Relaxed surfaces of Ba2Sr3O9 (I4/mmm)

Miller indices refer to the conventional cell with roughly a = 3.7 Å, c = 32.5 Å. A slab's termination, or an adsorbate's site, needn't be the most stable one. Unless it was free, the lattice is the bulk crystal's, which may come from another functional.

A (001) slab (2 Ba, 9 O and 3 Sr atoms), relaxed in r2SCAN with the first 4 atoms held:
14
Lattice="3.6813 0 0 0 3.6813 0 0 0 30.1621" pbc="T T F"
O 1.841 1.841 12.63
O 0 0 14.505
Ba 1.841 1.841 15.314
O 0 0 15.975
O 0 0 7.877
Sr 1.841 1.841 8.676
O 0 0 9.376
O 1.841 1.841 11.147
Sr 0 0 11.885
Sr 0 0 18.387
O 1.841 1.841 18.399
O 0 0 20.773
Ba 1.841 1.841 21.419
O 0 0 22.25

A (001) slab (2 Ba, 9 O and 3 Sr atoms), relaxed in r2SCAN with the first 4 atoms held:
14
Lattice="3.6813 0 0 0 3.6813 0 0 0 30.2776" pbc="T T F"
O 1.841 1.841 12.73
O 0 0 15.139
Sr 1.841 1.841 15.139
O 1.841 1.841 17.548
O 0 0 7.894
Sr 1.841 1.841 8.705
O 0 0 9.395
O 1.841 1.841 11.263
Ba 0 0 12.067
Ba 0 0 18.211
O 1.841 1.841 19.014
O 0 0 20.882
Sr 1.841 1.841 21.573
O 0 0 22.383

A (110) slab (8 Ba, 36 O and 12 Sr atoms), relaxed in r2SCAN with the first 28 atoms held:
56
Lattice="5.2062 0 0 -2.6031 16.237 0 0 0 23.6093" pbc="T T F"
Sr 0 0 10.503
O 2.603 0 10.503
O 0 2.409 10.503
Ba 2.603 3.07 10.503
O 0 3.878 10.503
O 2.603 5.753 10.503
Sr 0 6.491 10.503
O 2.603 7.239 10.503
O 0 8.998 10.503
Sr 2.603 9.746 10.503
O 0 10.484 10.503
O 2.603 12.358 10.503
Ba 0 13.167 10.503
O 2.603 13.828 10.503
O 0 0 13.106
Sr 2.603 0 13.106
O 2.603 2.409 13.106
Ba 0 3.07 13.106
O 2.603 3.878 13.106
O 0 5.753 13.106
Sr 2.603 6.491 13.106
O 0 7.239 13.106
O 2.603 8.998 13.106
Sr 0 9.746 13.106
O 2.603 10.484 13.106
O 0 12.358 13.106
Ba 2.603 13.167 13.106
O 0 13.828 13.106
O 2.603 2.4 7.827
Ba 0 3.037 7.815
Ba 2.603 13.2 7.815
O 0 13.837 7.827
O 2.603 3.876 7.852
O 0 12.361 7.852
O 0 7.241 8.038
O 2.603 8.996 8.038
O 0 0 8.055
Sr 2.603 0 8.074
O 0 5.752 8.091
Sr 2.603 6.492 8.092
Sr 0 9.745 8.092
O 2.603 10.485 8.091
Sr 0 0 15.536
O 2.603 5.752 15.518
Sr 0 6.492 15.517
Sr 2.603 9.745 15.517
O 0 10.485 15.518
O 2.603 0 15.554
O 2.603 7.241 15.571
O 0 8.996 15.571
O 0 2.4 15.782
Ba 2.603 3.037 15.794
O 0 3.876 15.758
O 2.603 12.361 15.758
Ba 0 13.2 15.794
O 2.603 13.837 15.782

A (112) slab (8 Ba, 36 O and 12 Sr atoms), relaxed in r2SCAN with the first 22 atoms held:
56
Lattice="5.2062 0 0 0 16.4443 0 0 0 25.7843" pbc="T T F"
O 0 8.473 10.984
Sr 2.603 9.211 11.102
O 0 9.939 11.219
O 2.603 11.791 11.516
Ba 0 12.589 11.644
O 2.603 13.241 11.748
O 0 15.62 12.13
Sr 2.603 15.62 12.13
O 2.603 1.555 12.511
Ba 0 2.207 12.616
O 2.603 3.005 12.744
O 0 4.857 13.041
Sr 2.603 5.585 13.157
O 0 6.323 13.276
O 2.603 8.061 13.554
Sr 0 8.799 13.673
O 2.603 9.527 13.789
O 0 11.379 14.086
Ba 2.603 12.177 14.214
O 0 12.829 14.319
Sr 0 15.208 14.7
O 2.603 15.208 14.7
O 0 5.781 8.013
Sr 2.603 6.67 8.231
O 0 7.23 8.389
O 2.603 8.995 8.478
Sr 0 9.682 8.749
O 2.603 10.402 8.925
O 0 12.231 8.867
Ba 2.603 13.112 8.993
O 0 13.68 9.105
Sr 0 15.977 9.738
O 2.603 15.976 9.697
O 0 1.889 9.908
Ba 2.603 2.49 9.938
O 0 3.313 10.245
O 2.603 5.206 10.247
Sr 0 5.835 10.518
O 2.603 6.618 10.74
O 0 1.181 15.28
Ba 2.603 1.926 15.412
O 2.603 4.537 15.391
Sr 0 5.243 15.562
O 0 2.6 15.706
O 2.603 5.981 15.712
O 0 7.677 15.967
Sr 2.603 8.404 16.053
O 0 9.142 16.195
O 2.603 10.879 16.692
Ba 0 11.685 16.863
O 2.603 12.322 16.963
Sr 2.603 14.697 17.051
O 0 14.769 17.136
O 2.603 0.455 17.744
Ba 0 0.866 17.973
O 2.603 1.887 18.084
